Relaxed structures from a DFT study of Co on Si's site in SiC (P63mc)

They can include metastable forms and reference structures, such as a clean host or a free molecule. Learned potentials proposed many of the starting structures, and made any amorphous part.

A periodic cell (C80CoSi79, charge -2, net moment 3 μB), relaxed in HSE06:
160
Lattice="-6.1558 10.6622 0 7.6948 -2.6655 -10.0772 -12.3116 -5.3311 0" pbc="T T T"
Si 6.157 0 -10.076
Si -4.596 2.678 -10.074
Si -1.561 2.679 -10.073
Si -3.078 5.305 -10.074
C -6.156 -5.33 -8.19
C -3.077 -5.331 -8.191
C -7.694 -2.667 -8.189
C -4.616 -2.664 -8.19
C -1.539 -2.665 -8.19
C 1.539 -2.664 -8.188
C 4.616 -2.666 -8.192
C -9.235 0 -8.188
C -6.161 0 -8.194
C -3.076 0.004 -8.196
C 0.001 0 -8.187
C 3.075 0.001 -8.194
C -10.774 2.666 -8.189
C -7.698 2.661 -8.194
C -4.632 2.657 -8.168
C -1.523 2.658 -8.166
C 1.541 2.664 -8.186
C -6.152 5.331 -8.196
C -3.077 5.348 -8.167
C -0.001 5.331 -8.189
Si 0 -3.557 -7.559
Si -7.693 -0.889 -7.556
Si -4.616 -0.88 -7.563
Si -1.542 -0.887 -7.558
Si 1.536 -0.89 -7.558
Si 4.613 -0.891 -7.561
Si -9.234 1.779 -7.556
Si -6.159 1.775 -7.55
Si -3.078 1.782 -7.558
Si 3.079 1.776 -7.556
Si -7.688 4.439 -7.563
Si -4.613 4.44 -7.558
Si -1.542 4.441 -7.557
Si 1.537 4.442 -7.558
Si -0.003 7.108 -7.557
Si -4.616 -6.218 -7.548
Si -6.153 -3.554 -7.548
Si -3.078 -3.554 -7.549
Si 0.002 1.776 -7.548
Si -3.079 7.11 -7.549
C -7.707 -6.225 -5.684
C -9.232 -3.555 -5.662
C -6.154 -3.554 -5.663
C -3.078 -3.554 -5.665
C -10.772 -0.889 -5.661
C -7.695 -0.89 -5.662
C -4.617 -0.875 -5.685
C -1.541 -0.888 -5.663
C 1.534 -0.889 -5.663
C -12.313 1.779 -5.662
C -9.235 1.777 -5.662
C -6.161 1.774 -5.658
C -3.075 1.78 -5.66
C 0.006 1.775 -5.653
C -10.773 4.444 -5.664
C -7.684 4.436 -5.685
C -4.614 4.442 -5.66
C -1.535 4.445 -5.658
C -6.157 7.107 -5.664
C -3.08 7.111 -5.655
Si -6.165 -5.336 -5.014
Si -10.768 -2.667 -5.034
Si -7.686 -2.671 -5.031
Si -4.616 -2.654 -5.015
Si -1.547 -2.67 -5.033
Si -12.31 0.004 -5.037
Si -9.231 0.002 -5.036
Si -6.152 -0.001 -5.033
Si -3.083 0.001 -5.036
Si -0.004 -0.003 -5.034
Si 3.078 -0.004 -5.036
Si -13.854 2.67 -5.034
Si -10.773 2.676 -5.032
Si -7.694 2.669 -5.034
Si -4.619 2.664 -5.04
Si -1.537 2.667 -5.037
Si -9.224 5.327 -5.015
Si -6.157 5.327 -5.037
Si -3.078 5.331 -5.038
Si -4.621 7.995 -5.036
C -4.615 -2.542 -3.194
C -12.423 5.268 -3.193
C -9.126 5.272 -3.193
C -9.261 -5.33 -3.149
C -10.772 -2.664 -3.147
C -7.694 -2.667 -3.148
C -12.306 0.002 -3.148
C -9.234 -0.001 -3.148
C -6.167 0.011 -3.147
C -3.066 0.021 -3.148
C -0.009 0 -3.146
C -13.862 2.643 -3.147
C -10.773 2.668 -3.148
C -7.69 2.65 -3.147
C -4.615 2.665 -3.149
C -1.532 2.674 -3.147
C -6.131 5.333 -3.148
C -3.072 5.324 -3.147
C -7.696 7.997 -3.149
C -4.621 7.996 -3.148
Si -7.684 -4.463 -2.532
Si -10.781 -4.446 -2.52
Si -12.307 -1.772 -2.519
Si -9.224 -1.78 -2.52
Si -6.131 -1.781 -2.531
Si -3.101 -1.778 -2.532
Si -13.851 0.884 -2.52
Si -10.769 0.9 -2.521
Si -7.691 0.891 -2.522
Si -4.619 0.884 -2.524
Si -1.542 0.895 -2.52
Si -15.391 3.554 -2.525
Si -12.323 3.574 -2.531
Si -9.224 3.579 -2.531
Si -6.159 3.555 -2.525
Si -3.079 3.552 -2.521
Co -10.774 6.219 -2.514
Si -7.707 6.201 -2.532
Si -4.611 6.216 -2.521
Si -6.167 8.88 -2.52
C -10.775 -4.443 -0.624
C -12.311 -1.776 -0.624
C -9.233 -1.777 -0.624
C -6.152 -1.776 -0.626
C -13.851 0.887 -0.624
C -10.772 0.89 -0.624
C -7.694 0.889 -0.622
C -4.618 0.889 -0.625
C -1.54 0.891 -0.623
C -15.392 3.553 -0.628
C -12.315 3.555 -0.626
C -9.231 3.558 -0.626
C -6.156 3.555 -0.626
C -3.078 3.553 -0.624
C -13.852 6.216 -0.626
C -7.694 6.217 -0.624
C -4.615 6.219 -0.623
C -9.236 8.886 -0.626
C -6.157 8.885 -0.623
C -10.773 6.219 -0.482
Si -10.77 -2.665 0
Si -7.684 -2.67 -0.012
Si -12.309 0.003 0
Si -9.233 0.001 -0.002
Si -6.156 -0.008 -0.005
Si -3.081 -0.009 -0.006
Si -0.001 -0.001 -0.001
Si -13.846 2.672 -0.007
Si -10.771 2.678 -0.012
Si -7.702 2.671 -0.005
Si -4.621 2.664 -0.005
Si -15.383 5.332 -0.006
Si -6.164 5.333 -0.004
Si -3.077 5.331 0
Si -7.704 7.992 -0.01
Si -4.617 7.997 -0.003

A periodic cell (C80CoSi79, charge -1, net moment 4 μB), relaxed in HSE06:
160
Lattice="-6.1558 10.6622 0 7.6948 -2.6655 -10.0772 -12.3116 -5.3311 0" pbc="T T T"
Si -4.605 2.668 -10.076
Si -1.542 2.667 -10.07
Si -3.074 5.318 -10.075
C -6.156 -5.331 -8.19
C -3.077 -5.331 -8.189
C -7.695 -2.666 -8.19
C -4.616 -2.664 -8.19
C -1.539 -2.666 -8.189
C 1.539 -2.665 -8.187
C 4.616 -2.667 -8.192
C -9.234 0 -8.188
C -6.159 0.001 -8.193
C -3.076 0.002 -8.193
C 0.001 -0.001 -8.186
C 3.076 0 -8.192
C -10.774 2.666 -8.188
C -7.697 2.664 -8.19
C -4.625 2.66 -8.177
C -1.528 2.66 -8.173
C 1.541 2.664 -8.186
C -6.154 5.331 -8.192
C -3.077 5.34 -8.176
C 0 5.331 -8.188
Si -4.616 -6.218 -7.553
Si -6.155 -3.553 -7.556
Si -3.078 -3.554 -7.554
Si 0 -3.556 -7.558
Si -7.694 -0.888 -7.558
Si -4.617 -0.882 -7.564
Si -1.54 -0.888 -7.558
Si 1.538 -0.89 -7.557
Si 4.613 -0.891 -7.563
Si -9.234 1.778 -7.556
Si -6.158 1.776 -7.554
Si -3.077 1.779 -7.557
Si 0.003 1.775 -7.551
Si 3.079 1.776 -7.557
Si -7.692 4.441 -7.56
Si -4.615 4.441 -7.557
Si -1.54 4.442 -7.556
Si 1.538 4.442 -7.558
Si -3.078 7.109 -7.553
Si -0.001 7.108 -7.557
C -7.705 -6.223 -5.679
C -9.234 -3.554 -5.662
C -6.158 -3.552 -5.668
C -3.079 -3.554 -5.663
C -10.773 -0.888 -5.662
C -7.696 -0.888 -5.663
C -4.618 -0.878 -5.68
C -1.541 -0.889 -5.663
C 1.535 -0.889 -5.663
C -12.312 1.779 -5.662
C -9.235 1.778 -5.662
C -6.159 1.776 -5.66
C -3.076 1.778 -5.661
C 0.003 1.775 -5.656
C -10.774 4.445 -5.662
C -7.69 4.44 -5.672
C -4.615 4.442 -5.661
C -1.537 4.444 -5.66
C -6.157 7.107 -5.662
C -3.079 7.11 -5.658
Si -6.165 -5.332 -5.035
Si -10.771 -2.666 -5.036
Si -7.692 -2.667 -5.036
Si -4.619 -2.656 -5.036
Si -1.544 -2.668 -5.035
Si -12.311 0.003 -5.038
Si -9.233 0.002 -5.037
Si -6.155 0 -5.037
Si -3.082 0 -5.039
Si -0.003 -0.002 -5.036
Si 3.076 -0.002 -5.038
Si -10.773 2.672 -5.035
Si -7.695 2.668 -5.035
Si -4.618 2.665 -5.039
Si -1.538 2.666 -5.038
Si -9.231 5.331 -5.024
Si -6.156 5.329 -5.037
Si -3.077 5.331 -5.038
Si -4.619 7.996 -5.037
Si -1.541 8 -5.037
C -4.627 -2.575 -3.19
C -12.4 5.295 -3.188
C -9.146 5.283 -3.17
C -9.255 -5.329 -3.15
C -10.774 -2.664 -3.148
C -7.7 -2.663 -3.149
C -12.309 0.002 -3.149
C -9.235 0.001 -3.149
C -6.165 0.009 -3.149
C -3.073 0.009 -3.15
C -0.007 0 -3.148
C -13.856 2.656 -3.149
C -10.772 2.669 -3.148
C -7.689 2.654 -3.147
C -4.615 2.664 -3.15
C -1.536 2.669 -3.148
C -6.135 5.332 -3.148
C -3.072 5.328 -3.149
C -7.695 7.995 -3.149
C -4.619 7.996 -3.148
Si -10.781 -4.443 -2.519
Si -7.699 -4.449 -2.525
Si -12.31 -1.774 -2.519
Si -9.232 -1.777 -2.519
Si -6.15 -1.775 -2.525
Si -3.092 -1.782 -2.526
Si -13.85 0.887 -2.52
Si -10.772 0.895 -2.52
Si -7.693 0.889 -2.52
Si -4.619 0.885 -2.522
Si -1.542 0.891 -2.52
Si -15.391 3.556 -2.522
Si -12.316 3.569 -2.526
Si -9.224 3.56 -2.522
Si -6.156 3.554 -2.521
Si -3.078 3.553 -2.52
Co -10.771 6.218 -2.52
Si -7.691 6.21 -2.521
Si -4.61 6.218 -2.52
Si -6.162 8.883 -2.519
C -10.775 -4.442 -0.624
C -12.311 -1.776 -0.624
C -9.233 -1.777 -0.624
C -6.153 -1.778 -0.624
C -13.85 0.888 -0.624
C -10.772 0.889 -0.624
C -7.693 0.887 -0.622
C -4.617 0.888 -0.625
C -1.54 0.889 -0.624
C -15.391 3.554 -0.626
C -12.313 3.554 -0.626
C -9.229 3.552 -0.622
C -6.155 3.554 -0.624
C -3.078 3.553 -0.624
C -13.851 6.217 -0.624
C -7.689 6.217 -0.621
C -4.614 6.22 -0.623
C -9.234 8.885 -0.626
C -6.156 8.885 -0.623
C -10.764 6.214 -0.526
Si -10.771 -2.665 0
Si -7.689 -2.669 -0.006
Si -12.31 0.002 -0.001
Si -9.233 0 -0.001
Si -6.155 -0.006 -0.002
Si -3.079 -0.006 -0.004
Si -0.001 0 0
Si -13.849 2.669 -0.005
Si -10.771 2.671 -0.007
Si -7.696 2.665 -0.001
Si -4.619 2.664 -0.003
Si -1.538 2.665 0
Si -15.386 5.332 -0.003
Si -6.156 5.331 -0.001
Si -3.077 5.331 -0.001
Si -7.698 7.993 -0.004
Si -4.617 7.997 -0.002

A periodic cell (C80CoSi79, net moment 1 μB), relaxed in HSE06:
160
Lattice="-6.1558 10.6622 0 7.6948 -2.6655 -10.0772 -12.3116 -5.3311 0" pbc="T T T"
Si 0.003 -5.332 -10.076
Si -3.077 0.002 -10.076
Si -4.609 2.67 -10.062
Si -1.548 2.67 -10.062
Si -3.078 5.321 -10.062
Si -0.002 5.329 -10.074
C -6.156 -5.331 -8.196
C -3.077 -5.332 -8.195
C -7.696 -2.665 -8.194
C -4.616 -2.664 -8.196
C -1.536 -2.664 -8.193
C 1.54 -2.665 -8.187
C 4.617 -2.666 -8.19
C -9.234 0 -8.188
C -6.158 0 -8.19
C -3.077 0.001 -8.188
C 0.001 0 -8.187
C 3.077 0.001 -8.191
C -10.773 2.663 -8.193
C -7.696 2.664 -8.19
C -4.626 2.661 -8.171
C -1.531 2.661 -8.171
C 1.539 2.665 -8.187
C -6.154 5.332 -8.188
C -3.078 5.34 -8.171
C -0.001 5.33 -8.185
Si -4.617 -6.222 -7.57
Si -6.157 -3.553 -7.57
Si -3.075 -3.553 -7.57
Si 0.001 -3.554 -7.558
Si -7.695 -0.889 -7.56
Si -4.617 -0.886 -7.564
Si -1.538 -0.888 -7.558
Si 1.539 -0.888 -7.558
Si 4.616 -0.889 -7.566
Si -9.235 1.777 -7.56
Si -6.159 1.775 -7.551
Si -3.078 1.778 -7.552
Si 0.002 1.776 -7.55
Si 3.078 1.777 -7.56
Si -7.693 4.441 -7.564
Si -4.616 4.442 -7.552
Si -1.54 4.442 -7.552
Si 1.538 4.442 -7.557
Si -3.077 7.111 -7.551
Si -0.001 7.108 -7.559
C -7.696 -6.22 -5.673
C -9.232 -3.554 -5.664
C -6.158 -3.552 -5.68
C -3.074 -3.552 -5.679
C -10.773 -0.889 -5.662
C -7.695 -0.89 -5.664
C -4.617 -0.886 -5.672
C -1.538 -0.889 -5.662
C 1.541 -0.888 -5.662
C -12.311 1.777 -5.663
C -9.235 1.777 -5.664
C -6.16 1.774 -5.656
C -3.079 1.775 -5.657
C 0.003 1.775 -5.657
C -10.772 4.439 -5.68
C -7.693 4.441 -5.672
C -4.619 4.443 -5.657
C -1.539 4.442 -5.657
C -6.155 7.109 -5.662
C -3.076 7.112 -5.656
Si -6.149 -5.327 -5.066
Si -4.616 -2.672 -5.066
Si -9.239 5.334 -5.065
Si -9.229 -5.33 -5.042
Si -7.693 -2.666 -5.043
Si -1.539 -2.666 -5.043
Si -9.234 0 -5.04
Si -6.156 -0.004 -5.04
Si -3.079 -0.003 -5.04
Si 0.002 -0.001 -5.038
Si -13.848 2.67 -5.04
Si -10.773 2.667 -5.043
Si -7.698 2.667 -5.04
Si -4.619 2.664 -5.037
Si -1.539 2.664 -5.038
Si 1.54 2.665 -5.038
Si -6.159 5.332 -5.04
Si -3.078 5.333 -5.038
Si 0 5.331 -5.039
Si -4.616 7.998 -5.038
C -9.226 -5.331 -3.151
C -7.698 -2.663 -3.152
C -4.617 -2.648 -3.194
C -9.234 0 -3.151
C -13.846 2.672 -3.15
C -10.773 2.661 -3.152
C -12.326 5.323 -3.193
C -9.218 5.322 -3.194
C -7.69 7.999 -3.151
C -10.772 -2.665 -3.15
C -12.312 -0.001 -3.15
C -6.154 -0.005 -3.15
C -3.081 -0.007 -3.15
C 0.003 -0.001 -3.149
C -7.698 2.67 -3.15
C -4.62 2.664 -3.148
C -1.541 2.663 -3.149
C -6.163 5.331 -3.15
C -3.08 5.333 -3.149
C -4.615 7.998 -3.149
Si -10.77 -4.441 -2.519
Si -7.688 -4.431 -2.511
Si -12.313 -1.779 -2.52
Si -9.235 -1.776 -2.519
Si -6.163 -1.788 -2.51
Si -3.07 -1.789 -2.51
Si -13.849 0.89 -2.518
Si -10.773 0.886 -2.519
Si -7.697 0.887 -2.517
Si -4.617 0.886 -2.517
Si -1.538 0.885 -2.518
Si -15.386 3.556 -2.518
Si -12.297 3.554 -2.51
Si -9.247 3.553 -2.51
Si -6.159 3.555 -2.517
Si -3.08 3.554 -2.519
Co -10.772 6.22 -2.489
Si -7.701 6.231 -2.51
Si -4.619 6.222 -2.518
Si -6.152 8.886 -2.518
C -10.772 -4.444 -0.626
C -12.311 -1.777 -0.627
C -9.232 -1.777 -0.625
C -6.154 -1.779 -0.62
C -13.851 0.89 -0.626
C -10.772 0.89 -0.626
C -7.693 0.889 -0.624
C -4.617 0.888 -0.624
C -1.54 0.887 -0.626
C -15.39 3.554 -0.625
C -12.311 3.556 -0.62
C -9.234 3.556 -0.62
C -6.157 3.555 -0.624
C -3.079 3.554 -0.626
C -13.848 6.219 -0.62
C -7.698 6.219 -0.619
C -4.619 6.22 -0.625
C -9.235 8.882 -0.62
C -6.157 8.883 -0.624
C -10.774 6.219 -0.536
Si -10.771 -2.666 -0.005
Si -12.311 0.001 -0.005
Si -9.232 0.001 -0.003
Si -6.155 -0.001 0.001
Si -3.079 -0.003 -0.001
Si 0 -0.002 -0.004
Si -13.85 2.667 -0.001
Si -7.696 2.667 0.001
Si -4.618 2.666 -0.002
Si -1.539 2.665 -0.006
Si -15.388 5.33 -0.001
Si -6.158 5.331 0.001
Si -3.079 5.332 -0.004
Si -4.617 7.997 -0.001

A periodic cell (C80CoSi79, charge +1), relaxed in HSE06:
160
Lattice="-6.1558 10.6622 0 7.6948 -2.6655 -10.0772 -12.3116 -5.3311 0" pbc="T T T"
Si -0.006 -5.328 -10.068
Si 1.538 -2.659 -10.073
Si 4.62 -2.658 -10.074
Si -6.161 -0.007 -10.074
Si -3.078 -0.008 -10.069
Si 0.006 -0.005 -10.073
Si -7.702 2.664 -10.073
Si 1.547 2.664 -10.074
Si 0.006 5.334 -10.069
Si 3.079 5.33 -10.076
C -6.156 -5.331 -8.191
C -3.078 -5.331 -8.19
C -7.696 -2.665 -8.19
C -4.617 -2.667 -8.19
C -1.537 -2.665 -8.189
C 1.539 -2.665 -8.187
C 4.618 -2.664 -8.186
C -9.233 0 -8.187
C -6.155 -0.002 -8.185
C -3.078 -0.003 -8.184
C 0.001 -0.001 -8.187
C 3.079 0 -8.186
C -10.772 2.664 -8.19
C -7.696 2.666 -8.185
C -4.612 2.668 -8.2
C -1.545 2.667 -8.201
C 1.54 2.666 -8.188
C -6.158 5.332 -8.184
C -3.078 5.325 -8.2
C 0.001 5.331 -8.186
Si -4.617 -6.223 -7.568
Si -6.159 -3.553 -7.568
Si -3.076 -3.553 -7.567
Si 0.001 -3.552 -7.556
Si -7.696 -0.889 -7.557
Si -4.618 -0.893 -7.558
Si -1.537 -0.89 -7.556
Si 1.541 -0.888 -7.555
Si 4.619 -0.887 -7.559
Si -9.235 1.775 -7.557
Si -6.157 1.776 -7.56
Si -3.078 1.775 -7.561
Si 0.002 1.776 -7.562
Si 3.078 1.777 -7.557
Si -7.698 4.443 -7.558
Si -4.618 4.443 -7.561
Si -1.538 4.442 -7.562
Si 1.54 4.442 -7.556
Si -3.077 7.11 -7.561
Si 0.001 7.108 -7.557
C -7.69 -6.217 -5.655
C -9.233 -3.553 -5.662
C -6.159 -3.553 -5.67
C -3.074 -3.553 -5.67
C -10.773 -0.889 -5.662
C -7.695 -0.889 -5.662
C -4.617 -0.894 -5.655
C -1.537 -0.889 -5.662
C 1.543 -0.887 -5.66
C -12.311 1.776 -5.662
C -9.234 1.776 -5.662
C -6.155 1.777 -5.663
C -3.08 1.775 -5.666
C -0.002 1.778 -5.667
C -10.772 4.439 -5.67
C -7.699 4.445 -5.655
C -4.619 4.442 -5.665
C -1.541 4.441 -5.667
C -6.154 7.109 -5.661
C -3.075 7.108 -5.665
Si -6.142 -5.324 -5.064
Si -4.617 -2.682 -5.064
Si -9.247 5.339 -5.064
Si -9.231 -5.328 -5.038
Si -7.699 -2.663 -5.042
Si -1.534 -2.663 -5.042
Si -9.236 -0.001 -5.04
Si -6.158 -0.002 -5.04
Si -3.076 -0.002 -5.04
Si 0.003 0.002 -5.041
Si -13.847 2.665 -5.04
Si -10.773 2.66 -5.042
Si -7.697 2.664 -5.04
Si -4.617 2.665 -5.04
Si -1.541 2.664 -5.042
Si 1.537 2.666 -5.041
Si -6.156 5.334 -5.04
Si -3.078 5.331 -5.042
Si -0.002 5.328 -5.041
Si -4.613 7.998 -5.04
C -10.775 -2.666 -3.151
C -12.315 -0.003 -3.152
C -6.153 -0.005 -3.15
C -3.082 -0.008 -3.15
C 0.005 0.001 -3.151
C -13.845 2.673 -3.15
C -10.773 2.657 -3.15
C -7.698 2.67 -3.15
C -4.62 2.664 -3.151
C -1.543 2.662 -3.153
C -6.164 5.331 -3.15
C -3.08 5.332 -3.152
C -9.223 -5.33 -3.149
C -7.701 -2.662 -3.15
C -4.617 -2.68 -3.145
C -9.235 -0.001 -3.15
C -12.298 5.339 -3.145
C -9.246 5.338 -3.145
C -7.686 8.001 -3.15
C -4.611 7.998 -3.15
Si -10.771 -4.439 -2.517
Si -7.703 -4.42 -2.501
Si -12.316 -1.78 -2.52
Si -9.243 -1.774 -2.518
Si -6.181 -1.78 -2.502
Si -3.053 -1.78 -2.502
Si -13.85 0.887 -2.518
Si -10.776 0.878 -2.518
Si -7.7 0.886 -2.515
Si -4.617 0.888 -2.515
Si -1.536 0.887 -2.518
Si -12.296 3.534 -2.502
Si -9.249 3.533 -2.502
Si -15.385 3.555 -2.515
Si -6.156 3.554 -2.515
Si -3.079 3.554 -2.519
Co -10.772 6.219 -2.534
Si -7.685 6.242 -2.502
Si -4.616 6.223 -2.517
Si -6.145 8.89 -2.518
C -10.773 6.219 -0.652
C -10.774 -4.442 -0.624
C -12.312 -1.778 -0.626
C -9.235 -1.777 -0.624
C -6.162 -1.772 -0.619
C -13.851 0.887 -0.625
C -10.773 0.887 -0.624
C -7.695 0.888 -0.624
C -4.617 0.888 -0.622
C -1.538 0.889 -0.625
C -12.313 3.545 -0.619
C -9.232 3.545 -0.619
C -15.388 3.554 -0.621
C -6.155 3.554 -0.622
C -3.078 3.554 -0.625
C -13.858 6.223 -0.619
C -7.687 6.222 -0.62
C -4.615 6.22 -0.625
C -9.227 8.891 -0.619
C -6.154 8.885 -0.624
Si -10.775 -2.666 -0.002
Si -12.313 -0.002 -0.003
Si -9.234 0 0
Si 0 0 -0.001
Si -4.615 2.666 0.001
Si -1.539 2.666 -0.004
Si -12.332 5.319 -0.013
Si -9.214 5.319 -0.014
Si -3.078 5.33 -0.002
Si -10.772 8.02 -0.014

A periodic cell (C80CoSi79, charge +1), relaxed in HSE06:
160
Lattice="-6.1558 10.6622 0 7.6948 -2.6655 -10.0772 -12.3116 -5.3311 0" pbc="T T T"
Si -0.006 -5.327 -10.07
Si 1.538 -2.658 -10.075
Si 4.62 -2.657 -10.075
Si -6.16 -0.006 -10.075
Si -3.078 -0.007 -10.07
Si 0.006 -0.004 -10.075
Si -7.702 2.665 -10.075
Si 1.547 2.664 -10.075
Si 0.007 5.335 -10.07
C -6.155 -5.331 -8.192
C -3.078 -5.331 -8.191
C -7.696 -2.665 -8.191
C -4.617 -2.666 -8.191
C -1.537 -2.665 -8.19
C 1.539 -2.664 -8.188
C 4.619 -2.664 -8.187
C -9.233 0 -8.189
C -6.155 -0.001 -8.187
C -3.078 -0.003 -8.185
C 0.001 -0.001 -8.188
C 3.08 0 -8.187
C -10.772 2.664 -8.191
C -7.695 2.667 -8.186
C -4.612 2.668 -8.201
C -1.544 2.668 -8.202
C 1.54 2.666 -8.189
C -6.158 5.332 -8.185
C -3.078 5.326 -8.202
C 0.001 5.332 -8.187
Si -4.617 -6.222 -7.569
Si -6.158 -3.553 -7.569
Si -3.075 -3.553 -7.568
Si 0.001 -3.552 -7.557
Si -7.696 -0.889 -7.559
Si -4.617 -0.892 -7.559
Si -1.536 -0.889 -7.557
Si 1.542 -0.887 -7.556
Si 4.619 -0.886 -7.56
Si -9.234 1.776 -7.558
Si -6.157 1.776 -7.562
Si -3.078 1.776 -7.563
Si 0.002 1.777 -7.563
Si 3.079 1.777 -7.559
Si -7.698 4.444 -7.559
Si -4.618 4.443 -7.562
Si -1.538 4.443 -7.563
Si 1.541 4.442 -7.557
Si -3.077 7.11 -7.562
Si 0.001 7.109 -7.558
C -7.689 -6.217 -5.656
C -9.233 -3.553 -5.663
C -6.158 -3.552 -5.671
C -3.074 -3.552 -5.671
C -10.773 -0.888 -5.664
C -7.695 -0.889 -5.663
C -4.617 -0.894 -5.656
C -1.537 -0.889 -5.663
C 1.543 -0.887 -5.662
C -12.31 1.777 -5.664
C -9.234 1.777 -5.663
C -6.155 1.778 -5.665
C -3.08 1.775 -5.667
C -0.002 1.778 -5.668
C -10.772 4.439 -5.671
C -7.699 4.445 -5.656
C -4.619 4.443 -5.666
C -1.541 4.441 -5.669
C -6.154 7.11 -5.662
C -3.075 7.108 -5.666
Si -6.142 -5.323 -5.066
Si -4.617 -2.681 -5.065
Si -9.247 5.339 -5.065
Si -9.231 -5.327 -5.04
Si -7.699 -2.663 -5.044
Si -1.534 -2.663 -5.043
Si -9.235 -0.001 -5.041
Si -6.158 -0.001 -5.042
Si -3.076 -0.002 -5.042
Si 0.003 0.002 -5.042
Si -13.847 2.665 -5.042
Si -10.772 2.661 -5.044
Si -7.697 2.665 -5.042
Si -4.617 2.666 -5.041
Si -1.541 2.665 -5.043
Si 1.537 2.666 -5.042
Si -6.156 5.334 -5.041
Si -3.078 5.331 -5.043
Si -0.001 5.329 -5.043
Si -4.613 7.998 -5.041
C -10.775 -2.665 -3.152
C -7.701 -2.661 -3.151
C -12.315 -0.003 -3.153
C -9.235 0 -3.151
C -6.152 -0.005 -3.151
C -3.082 -0.008 -3.152
C 0.005 0.002 -3.152
C -13.845 2.673 -3.151
C -10.773 2.657 -3.151
C -7.697 2.671 -3.151
C -4.619 2.665 -3.152
C -1.543 2.662 -3.154
C -6.164 5.331 -3.151
C -3.08 5.333 -3.154
C -7.686 8.001 -3.151
C -4.611 7.999 -3.151
C -9.222 -5.33 -3.15
C -4.616 -2.68 -3.146
C -12.297 5.339 -3.146
C -9.246 5.338 -3.146
Si -10.77 -4.438 -2.518
Si -7.703 -4.419 -2.502
Si -12.316 -1.78 -2.521
Si -9.243 -1.774 -2.519
Si -6.181 -1.779 -2.503
Si -3.053 -1.78 -2.503
Si -13.85 0.887 -2.519
Si -10.775 0.878 -2.52
Si -7.699 0.886 -2.516
Si -4.616 0.888 -2.517
Si -1.536 0.887 -2.519
Si -12.296 3.535 -2.503
Si -9.248 3.533 -2.503
Si -15.385 3.556 -2.516
Si -6.156 3.555 -2.516
Si -3.079 3.554 -2.521
Co -10.772 6.22 -2.535
Si -7.684 6.242 -2.503
Si -4.616 6.223 -2.518
Si -6.144 8.891 -2.519
C -10.772 6.22 -0.653
C -10.773 -4.442 -0.625
C -12.312 -1.777 -0.627
C -9.235 -1.777 -0.625
C -6.162 -1.771 -0.621
C -13.851 0.887 -0.626
C -10.773 0.887 -0.626
C -7.695 0.888 -0.625
C -4.616 0.889 -0.624
C -1.538 0.89 -0.626
C -12.313 3.546 -0.62
C -9.232 3.545 -0.621
C -15.388 3.555 -0.622
C -6.155 3.554 -0.623
C -3.078 3.554 -0.627
C -13.858 6.223 -0.62
C -7.686 6.222 -0.621
C -4.615 6.221 -0.626
C -9.227 8.891 -0.621
C -6.154 8.886 -0.626
Si -10.774 -2.665 -0.004
Si -12.312 -0.002 -0.004
Si -9.234 0 -0.001
Si 0 0 -0.002
Si -4.615 2.666 0
Si -1.539 2.667 -0.005
Si -12.331 5.32 -0.014
Si -9.213 5.32 -0.015
Si -3.078 5.33 -0.003
Si -10.772 8.02 -0.015
Si -4.616 7.996 0
